Relaxed structures from a DFT study of interstitial H in amorphous In-Ga oxide (In:Ga = 2:1)

They can include metastable forms and reference structures, such as a clean host or a free molecule. Learned potentials proposed many of the starting structures, and made any amorphous part.

A periodic cell (Ga24HIn48O108, charge -1), relaxed in r2SCAN:
181
Lattice="13.2072 0 0 0 13.2072 0 0 0 13.2072" pbc="T T T"
O 4.299 12.017 0.027
O 12.958 0.953 0.216
O 4.695 7.67 0.233
O 10.874 8.591 0.154
Ga 1.537 0.337 0.305
O 12.866 3.923 0.338
O 9.671 11.491 0.282
In 5.393 5.685 0.402
O 0.534 8.976 0.369
In 1.685 5.071 0.58
O 3.778 4.23 0.693
Ga 11.284 4.741 0.889
O 6.543 9.807 0.936
In 11.193 12.896 0.92
O 10.04 1.393 1.064
In 7.791 11.46 1.185
In 7.112 2.829 1.445
O 12.04 6.397 1.37
Ga 3.438 11.188 1.353
O 1.719 11.973 1.465
O 6.717 4.825 1.744
O 2.298 6.826 1.732
In 0.052 10.531 1.681
O 5.285 1.77 1.764
O 8.722 7.451 1.831
O 3.461 9.447 1.893
O 1.847 1.347 1.956
In 13.111 2.533 2.047
In 3.402 2.881 2.289
In 5.441 8.813 2.28
O 1.441 3.991 2.385
O 11.241 3.831 2.531
O 11.882 11.741 2.531
O 7.231 12.8 2.706
O 8.84 10.542 2.836
Ga 9.324 8.841 2.881
O 3.969 12.117 3.016
O 11.979 1.215 3.115
In 10.039 1.973 3.131
In 7.709 6.128 3.082
Ga 11.614 6.766 3.078
O 5.713 6.966 3.097
Ga 2.373 0.009 3.189
O 8.133 2.75 3.218
In 2.351 8.229 3.298
O 11.092 8.51 3.315
O 0.658 9.385 3.27
In 5.573 0.549 3.492
O 3.549 1.344 3.965
O 3.666 4.143 3.986
O 6.143 9.859 4.016
O 10.142 5.95 4.093
In 1.506 5.135 4.176
O 12.851 6.187 4.285
In 8.202 11.864 4.321
O 8.435 8.036 4.43
O 1.076 12.751 4.399
In 12.052 12.762 4.394
O 9.755 0.072 4.485
In 4.83 5.84 4.594
O 2.888 6.712 4.69
O 3.28 9.533 4.745
O 0.103 3.444 4.755
In 12.505 9.266 4.779
In 11.443 4.378 4.866
O 7.037 5.249 4.906
In 4.682 11.084 4.938
O 5.981 2.082 4.996
O 9.988 2.891 5.256
In 7.818 3.19 5.285
O 6.343 12.62 5.265
Ga 9.831 7.249 5.411
Ga 7.066 9.017 5.384
O 11.597 10.965 5.416
In 4.008 2.771 5.589
O 0.82 8.33 5.929
O 8.307 10.364 5.941
O 11.202 8.207 6.146
In 1.821 0.166 6.196
O 3.694 12.534 6.176
O 12.039 0.54 6.311
O 6.318 7.603 6.317
Ga 2.491 9.004 6.268
In 9.952 0.83 6.462
O 2.168 2.193 6.465
Ga 0.751 3.336 6.463
O 4.511 4.816 6.465
O 1.35 5.108 6.452
Ga 6.231 0.854 6.553
Ga 7.264 5.97 6.764
O 5.516 10.292 6.827
O 7.976 1.502 6.853
O 11.708 5.271 6.919
O 9.004 6.558 6.883
In 12.964 6.95 7.038
In 10.474 10.327 7.042
O 7.522 4.08 7.236
O 4.95 2.068 7.403
In 2.924 5.998 7.418
O 2.134 10.417 7.419
O 3.593 8.003 7.467
In 7.394 11.318 7.698
O 9.455 12.109 7.706
O 12.887 2.93 7.877
In 4.056 11.503 7.957
O 5.989 12.842 8.045
O 0.999 12.962 8.034
O 12.356 10.175 8.169
In 5.486 4.108 8.278
In 5.588 8.478 8.265
In 12.473 0.957 8.361
Ga 0.644 11.194 8.39
O 10.318 1.56 8.467
Ga 11.881 4.32 8.53
O 6.523 6.103 8.512
O 1.349 7.096 8.539
O 9.991 8.942 8.635
In 9.982 6.739 8.676
O 7.324 9.495 8.697
In 8.581 2.857 8.758
O 11.963 7.248 8.968
O 3.862 5.263 9.092
O 10.146 4.497 9.16
In 2.427 8.863 9.27
In 5.025 1.111 9.357
O 4.23 9.955 9.38
O 6.465 2.687 9.514
Ga 11.741 9.123 9.604
O 3.449 12.727 9.618
O 11.982 12.667 9.743
O 1.472 10.611 9.906
In 9.87 13.1 9.852
O 12.906 4.79 10.002
O 3.592 2.435 10.212
In 8.72 9.72 10.18
O 8.26 11.821 10.162
O 5.546 7.634 10.396
O 0.205 1.627 10.481
Ga 4.108 6.394 10.523
In 0.449 6.687 10.468
In 2.217 0.923 10.619
O 8.611 1.577 10.647
In 7.115 6.142 10.558
O 9.254 6.606 10.645
O 8.023 4.263 10.728
O 10.7 10.213 10.788
O 2.696 7.488 10.878
O 13.053 8.71 10.885
O 5.563 0.039 11.032
Ga 9.803 4.712 11.187
In 4.076 11.232 11.186
Ga 7.145 2.688 11.343
O 6.051 10.558 11.367
Ga 6.991 12.16 11.432
Ga 12.564 0.169 11.452
In 13.107 3.402 11.54
O 4.819 5.099 11.605
O 10.866 3.228 11.658
In 0.743 10.418 11.832
O 1.104 12.628 11.778
O 10.745 0.347 11.858
Ga 3.778 3.426 11.879
H 11.808 6.66 11.87
O 1.947 3.936 11.973
O 8.358 9.041 12.058
O 5.543 2.647 12.327
In 6.247 8.722 12.324
Ga 9.76 1.868 12.425
O 2.764 10.039 12.362
O 2.965 1.229 12.646
O 0.938 6.605 12.565
O 7.103 6.663 12.604
Ga 10.683 10.263 12.622
O 8.161 2.71 12.936
In 9.175 7.308 12.948
O 9.907 5.313 13.021
O 12.312 11.237 12.956
In 5.118 0.695 13.051
Ga 12.49 7.579 13.075
O 7.144 12.945 13.072
In 2.573 8.088 13.195

A periodic cell (Ga24HIn48O108, charge -1), relaxed in HSE06:
181
Lattice="13.2072 0 0 0 13.2072 0 0 0 13.2072" pbc="T T T"
O 4.668 7.695 0.183
Ga 1.539 0.342 0.328
O 12.969 0.97 0.277
O 12.878 3.92 0.334
O 10.794 8.586 0.27
O 0.455 8.976 0.313
O 9.666 11.484 0.294
In 5.367 5.713 0.385
In 1.686 5.069 0.595
O 3.758 4.288 0.744
Ga 11.282 4.714 0.871
O 6.543 9.768 0.909
In 11.197 12.884 0.892
O 10.113 1.408 1.073
In 7.791 11.409 1.216
Ga 3.446 11.206 1.337
In 7.079 2.843 1.398
O 12.027 6.369 1.383
O 1.72 11.967 1.47
O 6.722 4.833 1.682
O 2.253 6.873 1.692
In 0.067 10.534 1.67
O 5.277 1.756 1.77
O 8.704 7.411 1.842
O 3.486 9.477 1.914
O 1.875 1.342 1.975
In 13.102 2.508 2.029
In 3.403 2.876 2.281
In 5.436 8.805 2.26
O 1.426 3.977 2.389
O 11.24 3.826 2.511
O 11.916 11.772 2.507
O 7.229 12.752 2.736
Ga 9.343 8.797 2.87
O 8.817 10.487 2.855
O 3.979 12.119 3.003
In 10.042 1.984 3.116
In 7.66 6.116 3.058
Ga 11.614 6.721 3.098
O 5.682 6.954 3.073
Ga 2.392 0.005 3.202
O 11.989 1.261 3.192
O 8.132 2.761 3.165
O 0.635 9.361 3.245
In 2.356 8.251 3.284
O 11.094 8.463 3.335
In 5.581 0.53 3.483
O 3.568 1.319 3.99
O 3.667 4.109 3.981
O 6.094 9.802 4.041
O 10.173 5.918 4.128
In 1.495 5.115 4.178
O 12.866 6.165 4.286
In 8.211 11.851 4.325
O 8.459 8.005 4.434
O 1.091 12.759 4.412
In 12.063 12.757 4.382
O 9.754 0.051 4.481
In 4.802 5.809 4.557
O 2.882 6.694 4.603
O 0.105 3.451 4.8
In 12.508 9.238 4.778
O 3.229 9.555 4.771
In 11.45 4.35 4.884
O 7.016 5.266 4.881
O 5.995 2.067 4.976
In 4.671 11.061 4.973
O 9.977 2.882 5.222
In 7.812 3.188 5.238
O 6.319 12.599 5.27
Ga 9.855 7.229 5.421
Ga 7.098 8.98 5.354
O 11.59 10.941 5.383
In 4.022 2.76 5.577
O 0.811 8.317 5.942
O 8.278 10.366 5.924
O 11.227 8.185 6.147
In 1.838 0.191 6.19
O 3.652 12.468 6.237
O 12.032 0.494 6.31
Ga 2.476 8.998 6.299
In 9.953 0.841 6.426
O 4.508 4.821 6.443
O 1.388 5.113 6.444
O 6.372 7.633 6.383
Ga 6.245 0.848 6.54
O 2.18 2.204 6.456
Ga 0.773 3.358 6.495
O 7.984 1.498 6.823
Ga 7.282 5.972 6.766
O 11.737 5.235 6.931
O 9.026 6.549 6.895
O 5.461 10.309 6.885
In 12.965 6.921 7.034
In 10.498 10.377 7.041
O 7.548 4.076 7.168
O 4.959 2.062 7.375
In 2.934 6.001 7.432
O 3.582 7.986 7.458
O 2.095 10.366 7.497
In 7.364 11.304 7.655
O 9.419 12.101 7.714
O 12.922 2.942 7.917
In 4.034 11.486 8.024
O 6.002 12.847 8.045
O 1.04 13.006 8.044
In 5.502 4.13 8.234
O 12.364 10.255 8.181
In 12.478 0.966 8.322
In 5.564 8.52 8.279
O 10.349 1.582 8.389
Ga 0.659 11.251 8.441
O 6.566 6.033 8.528
O 1.334 7.045 8.536
Ga 11.857 4.305 8.552
O 10.001 8.979 8.595
In 8.581 2.868 8.714
In 9.947 6.756 8.701
O 7.294 9.558 8.752
O 11.93 7.238 8.96
O 3.883 5.265 9.082
O 10.116 4.479 9.169
In 5.065 1.144 9.327
In 2.265 8.879 9.31
O 4.136 9.887 9.401
O 6.484 2.748 9.452
Ga 11.788 9.093 9.542
O 11.969 12.72 9.731
O 3.639 12.735 9.774
In 9.862 13.164 9.816
O 12.844 4.801 10.045
O 1.582 10.816 9.961
O 3.608 2.413 10.219
In 8.777 9.747 10.161
O 8.37 11.816 10.308
O 5.565 7.63 10.364
O 0.246 1.647 10.508
O 8.706 1.634 10.529
Ga 4.109 6.42 10.498
In 0.445 6.668 10.481
In 7.081 6.066 10.587
O 9.208 6.57 10.633
O 0.152 8.774 10.555
In 2.252 0.913 10.662
O 10.79 10.019 10.848
O 7.972 4.209 10.863
O 2.686 7.478 10.883
O 6.039 0.528 11.036
Ga 9.749 4.674 11.192
In 3.945 11.097 11.2
Ga 7.086 2.492 11.297
O 5.965 10.653 11.335
Ga 12.569 0.214 11.431
Ga 6.989 12.197 11.442
In 13.137 3.413 11.551
O 4.796 5.139 11.604
O 10.868 3.245 11.712
H 11.799 6.968 11.777
In 0.696 10.438 11.805
O 1.075 12.663 11.812
O 10.767 0.355 11.871
Ga 3.793 3.455 11.865
O 1.968 3.95 11.981
O 8.332 9.041 12.008
In 6.234 8.754 12.267
Ga 9.793 1.87 12.439
O 5.509 2.73 12.399
O 2.674 10.007 12.422
O 0.873 6.57 12.566
O 7.074 6.697 12.596
O 2.96 1.244 12.665
Ga 10.668 10.228 12.668
O 8.086 2.434 12.909
In 9.123 7.313 12.945
In 5.111 0.72 13.033
O 9.942 5.35 12.994
O 12.298 11.218 12.958
O 4.202 12.059 13.148
Ga 12.437 7.568 13.164
In 2.53 8.05 13.155
O 7.014 12.813 13.155

A periodic cell (Ga24HIn48O108, charge -1), relaxed in r2SCAN:
181
Lattice="13.2072 0 0 0 13.2072 0 0 0 13.2072" pbc="T T T"
Ga 12.533 7.573 0.037
O 10.959 8.511 0.035
O 4.269 12.111 0.004
O 12.962 3.794 0.227
O 4.759 7.703 0.227
Ga 1.544 0.334 0.282
O 12.893 0.833 0.273
O 0.643 8.909 0.32
In 5.413 5.709 0.386
O 9.784 11.462 0.365
In 1.652 5.12 0.511
O 3.789 4.288 0.684
Ga 11.306 4.598 0.716
O 6.477 9.891 0.965
In 11.288 12.773 1.133
In 7.871 11.443 1.196
O 9.753 0.924 1.447
O 12.012 6.272 1.369
Ga 3.516 11.253 1.376
In 7.109 2.841 1.535
O 2.257 6.882 1.521
O 1.765 11.989 1.477
O 6.826 4.853 1.638
In 0.178 10.491 1.647
O 5.279 1.776 1.748
O 8.779 7.413 1.762
O 3.482 9.476 1.846
O 1.833 1.359 1.941
In 13.134 2.544 2.067
In 3.397 2.9 2.237
O 1.449 4.041 2.34
In 5.473 8.828 2.315
O 11.325 3.771 2.515
O 12.008 11.577 2.664
O 7.208 12.775 2.708
Ga 9.333 8.81 2.843
O 8.855 10.516 2.864
O 5.707 6.929 3.018
O 3.983 12.129 3.038
O 12.023 1.114 3.059
In 7.746 6.125 3.061
Ga 11.554 6.667 3.054
Ga 2.37 0.034 3.197
In 10.084 1.938 3.246
O 8.215 2.877 3.236
In 2.388 8.207 3.23
O 11.098 8.441 3.241
O 0.66 9.264 3.203
In 5.558 0.538 3.483
O 3.543 1.364 3.939
O 3.678 4.125 3.959
O 6.152 9.858 4.044
O 10.085 5.894 4.073
In 1.484 5.1 4.174
O 12.816 6.135 4.266
In 8.198 11.875 4.327
O 8.437 8.025 4.398
In 12.114 12.736 4.446
O 1.117 12.758 4.442
O 9.784 0.051 4.523
In 4.833 5.821 4.549
O 2.88 6.684 4.565
In 12.483 9.236 4.697
O 3.284 9.533 4.704
O 0.14 3.403 4.758
In 11.468 4.354 4.851
O 7 5.274 4.878
O 5.987 2.095 4.962
In 4.69 11.09 4.964
O 10.023 2.868 5.283
In 7.819 3.213 5.279
O 6.34 12.637 5.262
Ga 9.827 7.218 5.39
Ga 7.107 9.034 5.401
O 11.627 10.931 5.407
In 4.007 2.767 5.569
O 0.814 8.341 5.891
O 8.313 10.392 5.955
O 11.223 8.161 6.073
Ga 2.464 9.054 6.235
O 3.717 12.598 6.175
In 1.825 0.194 6.251
O 12.08 0.498 6.35
O 6.321 7.637 6.319
O 4.449 4.851 6.442
O 1.317 5.145 6.442
In 9.974 0.819 6.488
Ga 6.234 0.868 6.539
O 2.18 2.224 6.497
Ga 0.75 3.354 6.495
O 7.978 1.536 6.828
Ga 7.24 5.997 6.751
O 5.519 10.332 6.842
O 11.67 5.271 6.864
O 8.978 6.579 6.861
In 12.915 6.968 6.992
In 10.476 10.412 7.02
O 7.511 4.116 7.186
O 2.151 10.503 7.349
O 4.972 2.103 7.388
In 2.886 6.057 7.395
O 3.585 8.049 7.424
O 9.459 12.189 7.671
O 12.824 2.936 7.849
In 7.442 11.355 7.774
In 4.096 11.552 7.95
O 6.012 12.889 8.055
O 1.009 13.012 8.115
O 12.359 10.272 8.164
In 5.394 4.175 8.254
In 5.582 8.505 8.267
Ga 0.688 11.21 8.343
In 12.453 0.974 8.414
O 10.342 1.629 8.441
Ga 11.794 4.34 8.484
O 6.463 6.084 8.491
O 1.339 7.221 8.487
O 10.014 9.041 8.532
In 8.541 2.884 8.643
In 9.906 6.802 8.681
O 7.309 9.518 8.707
O 11.911 7.287 8.931
O 3.765 5.323 9.097
O 10.07 4.591 9.177
In 2.464 8.878 9.276
In 5.063 1.184 9.365
O 4.217 9.986 9.363
O 6.416 2.891 9.528
Ga 11.711 9.188 9.555
O 3.481 12.748 9.619
O 13.05 4.872 9.742
In 9.798 0.028 9.927
O 1.458 10.592 9.87
O 11.893 12.803 9.89
O 3.543 2.451 10.139
O 8.29 11.786 10.111
In 8.717 9.55 10.196
In 0.411 6.776 10.349
O 8.51 1.697 10.419
O 8.844 7.257 10.382
O 5.471 7.659 10.374
O 0.225 1.712 10.54
In 7.057 6.134 10.546
Ga 4.057 6.422 10.544
In 2.2 0.903 10.594
O 10.672 10.212 10.774
O 12.96 8.716 10.889
O 5.629 0.055 10.997
H 11.31 3.414 10.988
O 2.6 7.476 10.983
O 8.109 4.361 11.06
In 4.084 11.29 11.169
Ga 7.151 2.732 11.318
O 6.017 10.522 11.319
In 0.122 3.625 11.366
Ga 9.968 4.334 11.361
Ga 7.007 12.081 11.37
Ga 12.495 0.334 11.566
O 4.903 5.147 11.559
Ga 3.814 3.46 11.79
O 2.088 4.199 11.84
In 0.697 10.445 11.777
O 1.052 12.653 11.766
O 10.629 0.567 11.938
O 5.471 2.666 12.225
O 8.442 9.259 12.249
O 2.743 10.126 12.292
O 10.555 5.775 12.401
O 0.369 6.327 12.388
In 6.316 8.771 12.364
O 2.912 1.296 12.612
O 7.133 6.741 12.589
Ga 10.67 10.23 12.599
In 9.191 7.333 12.809
In 5.237 0.723 13.017
Ga 9.58 1.659 12.987
O 7.804 2.123 12.983
O 12.339 11.15 13.021
O 7.145 12.774 13.031
O 10.093 3.424 13.095
In 2.72 8.236 13.165

A periodic cell (Ga24HIn48O108, charge -1), relaxed in HSE06:
181
Lattice="13.2072 0 0 0 13.2072 0 0 0 13.2072" pbc="T T T"
Ga 12.548 7.573 0.037
O 10.964 8.496 0.023
O 4.304 12.065 0.031
O 12.97 3.8 0.221
O 4.77 7.712 0.207
Ga 1.52 0.309 0.302
O 12.886 0.828 0.298
O 0.644 8.916 0.321
In 5.409 5.723 0.373
O 9.765 11.432 0.361
In 1.669 5.122 0.519
O 3.804 4.303 0.716
Ga 11.317 4.601 0.709
O 6.553 9.83 0.989
In 11.268 12.745 1.087
In 7.862 11.446 1.205
O 12.008 6.278 1.359
Ga 3.507 11.266 1.41
O 9.786 0.923 1.453
In 7.078 2.859 1.53
O 2.259 6.905 1.481
O 1.755 11.973 1.478
O 6.809 4.87 1.635
In 0.163 10.487 1.648
O 5.273 1.771 1.749
O 8.781 7.407 1.773
O 3.502 9.481 1.849
O 1.831 1.358 1.951
In 13.123 2.539 2.055
In 3.391 2.902 2.238
O 1.444 4.036 2.34
In 5.474 8.84 2.325
O 11.329 3.774 2.498
O 12.025 11.623 2.639
O 7.169 12.739 2.719
Ga 9.336 8.81 2.847
O 8.844 10.511 2.872
Ga 11.554 6.659 3.047
O 5.701 6.95 3.041
O 12.029 1.167 3.126
In 7.718 6.145 3.056
O 3.96 12.138 3.063
Ga 2.362 0.054 3.219
In 10.083 1.942 3.246
O 8.192 2.839 3.221
In 2.378 8.216 3.207
O 11.098 8.433 3.243
O 0.653 9.269 3.205
In 5.55 0.543 3.49
O 3.547 1.37 3.946
O 3.676 4.109 3.962
O 10.102 5.886 4.071
O 6.123 9.841 4.067
In 1.471 5.095 4.174
O 12.82 6.124 4.245
In 8.185 11.876 4.323
O 8.449 8.019 4.401
In 12.103 12.742 4.439
O 9.755 0.05 4.519
In 4.81 5.8 4.524
O 2.87 6.67 4.493
O 1.11 12.788 4.461
In 12.485 9.216 4.705
O 3.274 9.526 4.707
O 0.143 3.432 4.794
In 11.47 4.349 4.852
O 6.991 5.288 4.869
O 5.977 2.097 4.965
In 4.677 11.082 4.986
O 10.007 2.885 5.257
In 7.813 3.211 5.256
O 6.318 12.643 5.263
Ga 9.841 7.202 5.382
Ga 7.125 9.026 5.39
O 11.623 10.916 5.386
In 4.007 2.774 5.572
O 0.815 8.334 5.9
O 8.289 10.406 5.939
O 11.245 8.128 6.06
Ga 2.469 9.036 6.239
O 3.697 12.575 6.196
In 1.841 0.216 6.251
O 12.016 0.478 6.346
O 4.456 4.864 6.433
O 6.375 7.668 6.38
In 9.935 0.809 6.477
Ga 6.224 0.875 6.539
O 2.181 2.237 6.488
Ga 0.759 3.379 6.522
O 1.352 5.155 6.453
O 7.964 1.538 6.814
Ga 7.253 5.994 6.753
O 11.72 5.249 6.868
O 9.001 6.552 6.851
O 5.488 10.355 6.866
In 12.929 6.961 6.996
In 10.483 10.449 7.019
O 7.525 4.099 7.157
O 4.964 2.107 7.392
In 2.904 6.05 7.427
O 3.592 8.035 7.427
O 2.161 10.47 7.368
O 9.425 12.184 7.647
In 7.425 11.37 7.744
O 12.842 2.926 7.876
In 4.079 11.558 7.973
O 6.003 12.9 8.057
O 0.974 12.997 8.068
In 5.418 4.162 8.234
O 12.346 10.297 8.16
In 5.582 8.554 8.267
Ga 0.695 11.198 8.324
In 12.423 0.962 8.373
O 10.314 1.627 8.418
Ga 11.804 4.335 8.498
O 6.495 6.019 8.494
O 1.35 7.222 8.5
O 10.019 9.056 8.5
In 8.544 2.892 8.627
In 9.921 6.807 8.659
O 7.293 9.579 8.73
O 11.915 7.295 8.914
O 3.789 5.295 9.099
O 10.076 4.598 9.159
In 2.463 8.884 9.286
In 5.063 1.182 9.378
O 4.207 9.991 9.377
O 6.416 2.877 9.525
Ga 11.716 9.19 9.536
O 3.467 12.74 9.645
O 13.051 4.881 9.76
O 1.426 10.577 9.863
O 11.864 12.867 9.888
In 9.786 0.071 9.954
O 3.545 2.423 10.166
In 8.735 9.563 10.171
O 8.316 11.814 10.152
In 0.409 6.786 10.348
O 8.853 7.271 10.335
O 5.494 7.645 10.326
O 8.529 1.74 10.419
In 7.091 6.152 10.521
Ga 4.083 6.424 10.522
In 2.205 0.891 10.64
O 0.254 1.726 10.582
O 10.679 10.195 10.762
O 12.959 8.713 10.876
O 5.62 0.037 11.001
H 11.312 3.426 10.959
O 2.627 7.472 10.97
O 8.108 4.374 11.055
In 4.096 11.279 11.189
Ga 7.159 2.745 11.321
O 6.02 10.514 11.35
In 0.144 3.639 11.372
Ga 9.966 4.337 11.357
Ga 7.008 12.077 11.384
Ga 12.493 0.369 11.563
O 4.894 5.154 11.569
Ga 3.842 3.482 11.764
In 0.682 10.443 11.772
O 1.011 12.648 11.773
O 2.105 4.168 11.877
O 10.63 0.571 11.968
O 5.472 2.65 12.222
O 8.466 9.235 12.214
O 2.725 10.119 12.258
O 10.537 5.776 12.4
O 0.382 6.329 12.38
In 6.348 8.769 12.377
O 2.918 1.213 12.64
O 7.142 6.747 12.565
Ga 10.653 10.205 12.586
In 9.196 7.328 12.82
In 5.213 0.708 13.018
Ga 9.586 1.678 13.009
O 7.814 2.153 12.995
O 12.323 11.12 13.025
O 7.129 12.776 13.044
O 10.115 3.429 13.081
In 2.732 8.247 13.141

A periodic cell (Ga24HIn48O108, charge -1), relaxed in r2SCAN:
181
Lattice="13.2072 0 0 0 13.2072 0 0 0 13.2072" pbc="T T T"
O 10.998 8.486 0.038
O 4.384 12.012 0.016
O 12.904 0.79 0.095
Ga 12.64 7.66 0.09
O 4.891 7.693 0.234
Ga 1.509 0.366 0.282
In 5.492 5.663 0.253
O 0.743 8.962 0.307
O 9.757 11.414 0.307
O 12.865 3.787 0.493
In 1.592 5.1 0.496
O 9.742 5.212 0.456
O 3.765 4.22 0.617
O 6.635 9.886 0.866
In 11.239 12.868 0.964
O 9.868 1.227 1.069
Ga 11.369 4.695 1.101
In 7.864 11.549 1.165
In 7.143 2.882 1.399
O 2.275 6.893 1.42
Ga 3.539 11.28 1.4
O 1.792 12.013 1.441
O 12.115 6.401 1.474
In 0.16 10.561 1.619
O 5.327 1.807 1.734
O 6.725 4.877 1.698
O 8.632 7.616 1.838
O 3.563 9.485 1.792
O 1.782 1.411 1.948
In 3.435 2.946 2.249
In 5.59 8.853 2.224
In 13.196 2.647 2.426
O 1.513 4.128 2.396
O 11.959 11.678 2.544
O 11.277 3.791 2.721
O 7.229 12.853 2.68
O 8.876 10.64 2.849
Ga 9.326 8.934 2.929
O 11.94 1.129 2.976
In 7.748 6.157 3.049
O 3.989 12.181 3.025
In 9.999 1.924 3.124
O 5.767 7.035 3.105
Ga 2.381 0.086 3.174
O 8.125 2.779 3.196
Ga 11.601 6.827 3.152
In 2.427 8.256 3.155
O 11.116 8.588 3.227
O 0.671 9.3 3.155
In 5.6 0.625 3.488
O 3.562 1.415 3.894
O 3.746 4.176 3.943
O 6.172 9.944 3.969
O 10.109 6.006 4.079
In 1.525 5.196 4.196
O 12.842 6.189 4.311
In 8.174 11.92 4.32
O 8.456 8.111 4.437
O 1.087 12.792 4.367
In 12.058 12.774 4.38
O 9.758 0.098 4.477
O 2.913 6.765 4.513
In 4.869 5.88 4.566
O 0.096 3.389 4.667
In 12.534 9.319 4.701
O 3.264 9.571 4.673
In 11.418 4.399 4.888
O 7.057 5.278 4.857
In 4.681 11.118 4.912
O 5.976 2.127 5.007
O 9.972 2.892 5.26
In 7.815 3.236 5.283
O 6.351 12.678 5.253
Ga 7.059 9.077 5.353
O 11.641 10.993 5.406
Ga 9.784 7.264 5.454
In 3.993 2.819 5.569
O 0.801 8.358 5.897
O 8.292 10.418 5.927
O 11.197 8.256 6.053
O 3.743 12.611 6.13
In 1.828 0.128 6.196
O 6.285 7.649 6.218
Ga 2.462 9.065 6.21
O 12.047 0.572 6.282
O 1.449 5.027 6.346
O 2.163 2.162 6.398
Ga 0.746 3.304 6.401
O 4.467 4.86 6.423
In 9.957 0.861 6.463
Ga 6.225 0.903 6.556
Ga 7.235 6.013 6.726
O 11.842 5.261 6.822
O 5.492 10.321 6.779
O 7.979 1.549 6.861
O 8.981 6.564 6.892
In 12.83 7.079 7.031
In 10.472 10.348 6.998
O 7.436 4.131 7.212
O 2.129 10.546 7.271
O 4.925 2.108 7.407
In 2.891 6.01 7.402
O 3.526 8.036 7.435
In 7.396 11.36 7.686
O 9.47 12.145 7.659
O 12.886 2.937 7.821
In 4.043 11.532 7.91
O 5.99 12.88 8.035
O 0.995 12.966 8.029
O 12.368 10.119 8.102
In 5.442 4.145 8.247
In 5.563 8.476 8.189
Ga 0.628 11.178 8.304
In 12.489 0.979 8.357
Ga 11.805 4.31 8.448
O 6.274 6.175 8.363
O 10.329 1.539 8.491
O 1.299 7.118 8.496
O 9.98 9.004 8.57
In 8.602 2.913 8.722
O 7.27 9.536 8.662
O 10.04 4.45 8.834
In 9.754 6.669 8.896
O 11.821 7.205 8.948
O 3.753 5.232 9.089
In 2.47 8.806 9.318
O 4.222 9.967 9.329
In 5.035 1.146 9.354
O 6.487 2.743 9.489
Ga 11.7 9.11 9.554
O 3.456 12.758 9.572
O 12.033 12.649 9.712
O 1.419 10.51 9.795
In 9.911 13.066 9.802
O 12.767 4.748 9.978
In 8.715 9.72 10.111
O 8.272 11.834 10.093
O 3.601 2.432 10.265
In 7.348 6.428 10.256
In 0.384 6.644 10.345
O 5.485 7.646 10.385
O 0.184 1.658 10.509
Ga 4.118 6.356 10.498
In 2.2 0.929 10.604
O 8.568 1.578 10.713
O 10.707 10.249 10.737
O 8.022 4.412 10.775
O 12.964 8.633 10.887
O 5.551 0.008 11.015
O 2.608 7.362 10.979
In 4.182 11.286 11.122
Ga 7.145 2.784 11.293
O 10.238 6.182 11.298
O 6.152 10.568 11.327
Ga 12.576 0.149 11.442
H 11.191 6.083 11.447
Ga 7.05 12.205 11.394
In 12.996 3.434 11.596
O 4.761 5.057 11.585
In 0.754 10.39 11.731
O 1.159 12.59 11.715
O 10.717 0.253 11.802
O 10.807 3.18 11.879
Ga 3.726 3.432 11.921
O 1.87 3.983 11.941
Ga 9.469 4.454 11.948
O 8.52 8.995 12.017
O 2.825 10.047 12.127
O 5.613 2.658 12.344
In 6.393 8.733 12.277
Ga 9.693 1.693 12.426
O 0.161 6.244 12.389
O 7.235 6.641 12.438
Ga 10.713 10.206 12.563
O 2.966 1.25 12.661
O 8.278 2.94 12.895
O 12.371 11.119 12.948
In 5.148 0.715 13.037
O 7.238 13.026 13.015
In 9.228 7.271 13.056
In 2.85 8.233 13.114
